Relaxed point defects in MgHf3N4 (Pm-3m)

Each is one defect in a periodic cell, named by the atoms that it adds and removes. Nearby atoms may have rearranged, and its site needn't be the most stable one. Unless it was free, the lattice is the bulk crystal's, which may come from another functional.

One N vacancy (Hf27Mg9N35), relaxed in r2SCAN:
71
Lattice="0 -4.486 -8.972 -8.972 0 4.486 -4.486 8.972 0" pbc="T T T"
N -4.486 -4.484 -6.726
Hf -4.483 -2.251 -6.709
N -2.245 -2.229 -6.738
Hf -6.742 0 -6.711
N -4.49 0 -6.726
Hf -2.223 0.003 -6.721
N -6.72 2.234 -6.738
Hf -4.486 2.261 -6.716
Hf -6.718 4.487 -6.72
N -4.492 4.474 -6.721
N -8.984 -2.251 -4.492
Hf -6.739 -2.25 -4.505
N -4.48 -2.244 -4.493
Hf -2.243 -2.243 -4.486
N -0.006 -2.242 -4.479
Mg -8.972 -0.008 -4.477
N -6.737 0.006 -4.498
Mg -4.494 -0.009 -4.486
N -2.24 0 -4.488
N -8.974 2.246 -4.486
Hf -6.738 2.232 -4.485
N -4.486 2.243 -4.486
Hf -11.207 2.263 -4.489
Mg -13.449 4.486 -4.478
N -11.214 4.479 -4.492
Mg -8.981 4.495 -4.477
N -6.732 4.486 -4.484
Mg -4.478 4.495 -4.486
Hf -6.736 0.019 -2.253
N -4.48 0.012 -2.251
Hf -2.254 -0.001 -2.252
N -11.224 2.241 -2.257
Hf -4.486 2.225 -2.256
Hf -6.749 4.483 -2.251
Hf -4.489 6.737 -2.263
Hf -8.991 -2.253 -2.236
Hf -4.467 -2.233 -2.25
N -8.979 0.006 -2.242
Hf -8.972 2.243 -2.243
N -6.72 2.245 -2.229
N -2.252 2.252 -2.234
Hf -11.208 4.467 -2.233
N -8.965 4.48 -2.244
N -4.482 4.486 -2.246
N -6.727 6.715 -2.234
Mg -8.963 -0.009 -0.009
N -6.73 0.007 0.006
Mg -4.495 0 -0.008
N -2.243 0 0
N -8.97 2.24 0
Hf -6.737 2.223 0.003
N -4.486 2.24 -0.004
Hf -2.225 2.23 0
Hf -11.206 2.254 -0.001
N -11.207 4.48 0.012
Mg -8.972 4.494 -0.009
N -6.732 4.49 0
Mg -4.486 4.486 0
Hf -11.205 6.736 0.019
N -8.96 6.737 0.006
Hf -6.747 6.742 0
N -4.486 6.732 0.004
N -8.972 -0.002 2.24
Hf -6.729 0 2.243
N -6.715 2.252 2.241
Hf -11.202 4.486 2.225
N -8.972 4.486 2.243
N -11.229 6.72 2.245
Hf -8.973 6.738 2.232
Hf -8.971 2.234 2.254
N -11.212 4.482 4.486
